Relaxed structures: P4/mmm NbRu(110) on Cmcm HfTe5(021)

9 cells of NbRu(110) on 2 of HfTe5(021), with [1-1-2] along [100]; the film is strained by −0.5% and −4.9% in the plane and +4.5% along its normal. The learned potential PET-MAD placed the film on the substrate, for up to three pairs of terminations. DFT then relaxed up to 6 Å on each side of the interface, with the rest of the substrate held and the rest of the film rigid, and the same atoms of each slab alone.

The interface (8 Hf, 54 Nb, 54 Ru and 40 Te atoms), relaxed in r2SCAN+rVV10:
156
Lattice="-7.989 0 0 1.9972 -15.5666 0 0 0 40.32" pbc="T T F"
Te -5.982 -12.179 7.067
Te -1.988 -12.179 7.067
Te -5.987 -2.331 8.341
Te -1.993 -2.331 8.341
Te -4 -14.251 8.703
Te -0.005 -14.251 8.703
Hf -3.987 -11.372 9.019
Hf 0.008 -11.372 9.019
Te -5.989 -4.722 9.689
Te -1.994 -4.722 9.689
Te -5.988 -9.333 9.817
Te -1.993 -9.333 9.817
Hf -3.99 -2.687 10.495
Hf 0.005 -2.687 10.495
Te -5.994 -15.258 10.569
Te -1.999 -15.258 10.569
Te -5.984 -11.767 11.133
Te -1.99 -11.767 11.133
Te -5.989 -1.646 12.415
Te -1.994 -1.646 12.415
Te -5.992 -6.307 12.88
Te -1.997 -6.307 12.88
Te -3.995 -4.168 13.051
Te 0 -4.168 13.051
Te -3.994 -8.844 13.495
Te 0 -8.844 13.495
Hf -6.01 -7.733 15.335
Hf -2.009 -7.738 15.332
Te -5.945 -13.991 15.466
Te -1.933 -14.034 15.474
Te -6.001 -10.577 15.64
Te -2.003 -10.604 15.665
Te -4.014 -6.44 16.72
Te -0.026 -6.374 16.662
Te -3.927 -0.91 16.72
Te 0.066 -0.883 16.692
Hf -3.942 -14.493 17.585
Hf 0.067 -14.484 17.611
Te -3.945 -11.452 17.662
Te -0.017 -11.428 17.656
Te -5.862 -13.233 19.526
Te -1.899 -13.446 19.603
Te -2.303 -8.484 19.696
Te -6.335 -8.331 19.739
Te -4.011 -4.667 19.75
Te -5.946 -1.195 19.688
Te -1.926 -1.169 19.717
Te -0.02 -4.754 19.816
Nb -3.278 -6.641 21.602
Nb -3.947 -1.473 21.629
Nb -0.373 -8.278 21.681
Nb -5.979 -4.521 21.713
Nb -1.003 -3.017 21.741
Nb -4.639 -14.879 21.799
Nb 0.272 -13.414 21.78
Nb -2.704 -11.87 21.851
Nb -5.293 -9.731 21.865
Ru -5.313 -12.251 22.02
Ru -2.071 -14.498 22.144
Ru -5.848 -7.025 22.101
Ru -0.777 -5.79 22.137
Ru -6.709 -1.98 22.124
Ru -1.298 -0.324 22.14
Ru -0.056 -10.836 22.159
Ru -2.774 -9.348 22.18
Ru -3.312 -3.92 22.2
Nb -3.619 -13.17 24.131
Nb -4.257 -7.944 24.093
Nb 0.742 -6.378 24.104
Nb -4.944 -2.77 24.076
Nb -0.873 -15.467 24.18
Ru 1.725 -14.177 24.17
Ru -0.914 -12.805 24.181
Nb 1.393 -11.564 24.157
Nb -1.504 -10.255 24.195
Ru 1.107 -8.982 24.16
Ru -1.601 -7.61 24.192
Ru -4.833 -5.391 24.197
Nb -2.199 -5.057 24.158
Ru 0.394 -3.823 24.174
Ru -2.222 -2.363 24.236
Nb 0.077 -1.175 24.182
Ru -5.506 -0.279 24.167
Ru -4.207 -10.626 24.27
Nb -4.642 -14.812 26.375
Ru -2.031 -14.452 26.418
Nb 0.339 -13.441 26.39
Ru -5.337 -12.309 26.448
Nb -2.662 -11.916 26.402
Ru 0.004 -10.813 26.443
Nb -5.351 -9.64 26.404
Ru -2.713 -9.242 26.438
Nb -0.336 -8.233 26.378
Ru -5.984 -7.114 26.407
Nb -3.314 -6.711 26.397
Ru -0.654 -5.627 26.432
Nb -6.002 -4.476 26.384
Ru -3.359 -4.05 26.437
Nb -0.976 -3.064 26.397
Ru -6.642 -1.942 26.433
Nb -3.968 -1.539 26.416
Ru -1.31 -0.431 26.457
Nb -0.779 -15.104 28.656
Ru 1.773 -14.24 28.663
Nb -3.664 -13.374 28.656
Ru -1.112 -12.51 28.663
Nb 1.44 -11.644 28.656
Ru -3.996 -10.78 28.663
Nb -1.445 -9.915 28.656
Ru 1.108 -9.051 28.663
Nb -4.33 -8.185 28.656
Ru -1.777 -7.321 28.663
Nb 0.775 -6.456 28.656
Ru -4.662 -5.591 28.663
Nb -2.11 -4.726 28.656
Ru 0.442 -3.862 28.663
Nb -4.995 -2.996 28.656
Ru -2.443 -2.132 28.663
Nb 0.109 -1.267 28.656
Ru -5.328 -0.403 28.663
Nb -4.773 -15.104 30.935
Ru -2.225 -14.237 30.906
Nb 0.331 -13.375 30.935
Ru -5.11 -12.507 30.906
Nb -2.554 -11.645 30.935
Ru -0.006 -10.777 30.906
Nb -5.439 -9.915 30.935
Ru -2.891 -9.048 30.906
Nb -0.335 -8.186 30.935
Ru -5.776 -7.318 30.906
Nb -3.22 -6.456 30.935
Ru -0.672 -5.589 30.906
Nb -6.105 -4.726 30.935
Ru -3.557 -3.859 30.906
Nb -1.001 -2.997 30.935
Ru -6.442 -2.129 30.906
Nb -3.886 -1.267 30.935
Ru -1.338 -0.4 30.906
Ru 1.785 -14.236 33.016
Ru -1.1 -12.506 33.016
Ru -3.985 -10.777 33.016
Ru 1.119 -9.047 33.016
Ru -1.766 -7.317 33.016
Ru -4.651 -5.588 33.016
Ru 0.453 -3.858 33.016
Ru -2.432 -2.129 33.016
Ru -5.317 -0.399 33.016
Nb -0.777 -15.095 33.234
Nb -3.662 -13.366 33.234
Nb 1.442 -11.636 33.234
Nb -1.443 -9.906 33.234
Nb -4.328 -8.177 33.234
Nb 0.776 -6.447 33.234
Nb -2.109 -4.717 33.234
Nb -4.994 -2.988 33.234
Nb 0.11 -1.258 33.234

The strained slab of P4/mmm NbRu(110) alone (54 Nb and 54 Ru atoms), relaxed in r2SCAN+rVV10:
108
Lattice="-7.989 0 0 1.9972 -15.5666 0 0 0 25.6" pbc="T T F"
Nb -4.761 -14.978 7.129
Nb -2.425 -11.404 7.062
Nb -5.427 -9.789 7.129
Nb -3.091 -6.215 7.062
Nb -6.093 -4.6 7.129
Nb -3.756 -1.027 7.063
Nb 0.24 -13.505 7.153
Nb -0.425 -8.316 7.152
Nb -1.091 -3.127 7.153
Ru -2.349 -13.974 7.426
Ru -5.095 -12.425 7.419
Ru 0.168 -10.86 7.409
Ru -3.014 -8.785 7.426
Ru -5.76 -7.236 7.419
Ru -0.497 -5.671 7.409
Ru -3.68 -3.596 7.426
Ru -6.426 -2.047 7.419
Ru -1.163 -0.482 7.409
Nb -0.853 -15.372 9.437
Nb 1.494 -11.692 9.439
Nb -1.519 -10.183 9.437
Nb 0.829 -6.504 9.439
Nb -2.185 -4.994 9.437
Nb 0.163 -1.315 9.439
Ru 1.804 -14.249 9.478
Nb -3.542 -12.962 9.464
Ru -0.858 -12.709 9.494
Ru -4.225 -10.44 9.458
Ru 1.138 -9.06 9.478
Nb -4.207 -7.773 9.464
Ru -1.523 -7.52 9.494
Ru -4.891 -5.252 9.458
Ru 0.473 -3.871 9.478
Nb -4.873 -2.584 9.464
Ru -2.189 -2.331 9.495
Ru -5.556 -0.063 9.458
Nb -4.775 -15.028 11.681
Ru -2.403 -14.039 11.699
Nb 0.219 -13.64 11.677
Ru -5.127 -12.464 11.739
Nb -2.464 -11.39 11.711
Ru 0.227 -10.967 11.724
Nb -5.441 -9.839 11.681
Ru -3.068 -8.85 11.699
Nb -0.447 -8.45 11.677
Ru -5.793 -7.275 11.739
Nb -3.13 -6.201 11.711
Ru -0.439 -5.778 11.724
Nb -6.106 -4.651 11.681
Ru -3.734 -3.661 11.699
Nb -1.113 -3.262 11.677
Ru -6.459 -2.086 11.739
Nb -3.795 -1.012 11.711
Ru -1.105 -0.59 11.724
Nb -0.774 -15.109 13.947
Nb -3.659 -13.379 13.947
Nb 1.445 -11.649 13.947
Nb -1.439 -9.92 13.947
Nb -4.324 -8.19 13.947
Nb 0.78 -6.461 13.947
Nb -2.105 -4.731 13.947
Nb -4.99 -3.001 13.947
Nb 0.114 -1.272 13.947
Ru 1.778 -14.245 13.954
Ru -1.106 -12.515 13.954
Ru -3.991 -10.785 13.954
Ru 1.113 -9.056 13.954
Ru -1.772 -7.326 13.954
Ru -4.657 -5.596 13.954
Ru 0.447 -3.867 13.954
Ru -2.438 -2.137 13.954
Ru -5.323 -0.407 13.954
Nb -4.768 -15.109 16.226
Ru -2.22 -14.242 16.197
Nb 0.336 -13.38 16.226
Ru -5.105 -12.512 16.197
Nb -2.549 -11.65 16.226
Ru -0.001 -10.782 16.197
Nb -5.434 -9.92 16.226
Ru -2.886 -9.053 16.197
Nb -0.33 -8.191 16.226
Ru -5.771 -7.323 16.197
Nb -3.215 -6.461 16.226
Ru -0.667 -5.594 16.197
Nb -6.1 -4.731 16.226
Ru -3.552 -3.864 16.197
Nb -0.996 -3.002 16.226
Ru -6.437 -2.134 16.197
Nb -3.881 -1.272 16.226
Ru -1.333 -0.405 16.197
Ru 1.79 -14.241 18.307
Ru -1.095 -12.511 18.307
Ru -3.98 -10.782 18.307
Ru 1.124 -9.052 18.307
Ru -1.761 -7.322 18.307
Ru -4.646 -5.593 18.307
Ru 0.458 -3.863 18.307
Ru -2.427 -2.134 18.307
Ru -5.312 -0.404 18.307
Nb -0.772 -15.1 18.525
Nb -3.657 -13.37 18.525
Nb 1.447 -11.641 18.525
Nb -1.438 -9.911 18.525
Nb -4.323 -8.182 18.525
Nb 0.781 -6.452 18.525
Nb -2.104 -4.722 18.525
Nb -4.989 -2.993 18.525
Nb 0.116 -1.263 18.525

The interface (8 Hf, 54 Nb, 54 Ru and 40 Te atoms), relaxed in r2SCAN+rVV10:
156
Lattice="-7.989 0 0 1.9972 -15.5666 0 0 0 38.4" pbc="T T F"
Te -5.996 -6.153 7.056
Te -2.002 -6.153 7.056
Te -3.995 -8.634 7.465
Te 0 -8.634 7.465
Te -4.001 -4.127 7.495
Te -0.006 -4.127 7.495
Te -5.989 -14.377 8.753
Te -1.995 -14.377 8.753
Te -5.997 -10.781 9.243
Te -2.003 -10.781 9.243
Hf -5.988 -7.798 9.539
Hf -1.994 -7.798 9.539
Te -3.993 -1.234 10.065
Te 0.001 -1.234 10.065
Te -3.992 -5.811 10.309
Te 0.003 -5.811 10.309
Hf -3.992 -14.786 10.882
Hf 0.002 -14.786 10.882
Te -3.997 -11.839 11.076
Te -0.002 -11.839 11.076
Te -3.994 -8.275 11.654
Te 0.001 -8.275 11.654
Te -5.992 -13.705 12.825
Te -1.997 -13.705 12.825
Te -3.994 -2.815 13.268
Te 0 -2.815 13.268
Te -5.992 -0.676 13.44
Te -1.997 -0.676 13.44
Te -5.978 -5.219 13.727
Te -2.012 -5.181 13.73
Te 0.055 -11.089 14.769
Te -4.018 -11.065 14.887
Te 0.295 -7.257 15.201
Te -3.551 -7.244 15.315
Hf -5.956 -12.93 15.642
Hf -1.936 -12.787 15.572
Hf -4.007 -4.474 15.737
Hf 0.034 -4.42 15.705
Te -3.881 -14.468 17.042
Te -0.046 -14.454 17.073
Te -0.011 -1.898 17.352
Te -3.961 -2.118 17.538
Te -0.319 -8.597 17.743
Te -6.075 -5.353 17.681
Te -1.978 -5.239 17.716
Te -4.311 -8.675 17.831
Te -6.091 -11.503 18.013
Te -1.991 -11.473 18.129
Nb -5.284 -13.697 19.562
Nb -6.921 -3.333 19.564
Nb -1.901 -1.824 19.555
Nb -4.954 -0.321 19.609
Nb -6.357 -8.446 19.733
Ru -0.326 -14.973 19.774
Nb -1.276 -6.991 19.782
Nb -4.184 -5.428 19.796
Nb -0.168 -12.47 19.881
Nb -3.802 -10.62 19.922
Ru -2.828 -13.252 20.033
Ru -7.532 -0.682 19.967
Ru -1.504 -4.261 20.148
Ru -4.348 -2.913 20.113
Ru -0.959 -9.686 20.198
Ru -3.62 -7.894 20.216
Ru -6.939 -5.963 20.214
Ru -6.207 -11.008 20.51
Nb 1.243 -15.229 21.979
Nb -6.023 -1.988 22.016
Ru -4.051 -14.946 22.056
Nb -1.629 -14.009 22.101
Nb -4.591 -12.415 22.128
Nb -5.342 -7.137 22.137
Nb -2.976 -3.569 22.145
Ru -0.68 -2.339 22.09
Ru -3.335 -0.962 22.106
Ru -1.997 -11.387 22.193
Nb -2.374 -8.817 22.191
Ru -0.074 -7.569 22.219
Ru -2.664 -6.113 22.23
Nb -0.029 -4.867 22.188
Ru -5.366 -4.526 22.219
Nb 0.505 -10.041 22.32
Ru 0.664 -12.756 22.362
Ru -4.782 -9.633 22.372
Nb -1.921 -1.683 24.345
Ru -7.558 -0.682 24.343
Nb -4.918 -0.309 24.342
Ru -0.284 -14.719 24.439
Nb -5.613 -13.662 24.363
Ru -2.936 -13.249 24.391
Nb -0.645 -12.093 24.434
Nb -3.593 -10.689 24.415
Nb -1.288 -6.87 24.401
Ru -6.904 -5.867 24.433
Nb -4.244 -5.458 24.413
Nb -6.94 -3.192 24.404
Ru -4.272 -2.805 24.412
Ru -6.206 -11.107 24.511
Ru -0.98 -9.507 24.495
Nb -6.289 -8.4 24.463
Ru -3.607 -7.985 24.475
Ru -1.608 -4.295 24.456
Ru -4.263 -14.731 26.669
Nb -1.711 -13.866 26.662
Ru 0.841 -13.001 26.669
Nb -4.596 -12.136 26.662
Ru -2.044 -11.272 26.669
Nb 0.508 -10.406 26.662
Ru -4.928 -9.542 26.669
Nb -2.377 -8.677 26.662
Ru 0.176 -7.813 26.669
Nb -5.261 -6.947 26.662
Ru -2.709 -6.083 26.669
Nb -0.157 -5.217 26.662
Ru -5.594 -4.353 26.669
Nb -3.042 -3.488 26.662
Ru -0.49 -2.624 26.669
Nb -5.927 -1.758 26.662
Ru -3.375 -0.894 26.669
Nb -0.823 -0.029 26.662
Ru -0.272 -14.728 28.913
Nb -5.705 -13.866 28.941
Ru -3.157 -12.999 28.913
Nb -0.601 -12.137 28.941
Ru -6.042 -11.269 28.913
Nb -3.486 -10.407 28.941
Ru -0.938 -9.539 28.913
Nb -6.371 -8.677 28.941
Ru -3.823 -7.81 28.913
Nb -1.267 -6.948 28.941
Ru -6.708 -6.08 28.913
Nb -4.152 -5.218 28.941
Ru -1.604 -4.35 28.913
Nb -7.037 -3.488 28.941
Ru -4.489 -2.621 28.913
Nb -1.933 -1.759 28.941
Ru -7.374 -0.891 28.913
Nb -4.818 -0.029 28.941
Ru -4.251 -14.728 31.022
Ru 0.853 -12.998 31.022
Ru -2.032 -11.268 31.022
Ru -4.917 -9.539 31.022
Ru 0.187 -7.809 31.022
Ru -2.698 -6.079 31.022
Ru -5.583 -4.35 31.022
Ru -0.479 -2.62 31.022
Ru -3.364 -0.891 31.022
Nb -1.709 -13.857 31.24
Nb -4.594 -12.127 31.24
Nb 0.51 -10.398 31.24
Nb -2.375 -8.668 31.24
Nb -5.26 -6.939 31.24
Nb -0.156 -5.209 31.24
Nb -3.041 -3.479 31.24
Nb -5.926 -1.75 31.24
Nb -0.822 -0.02 31.24
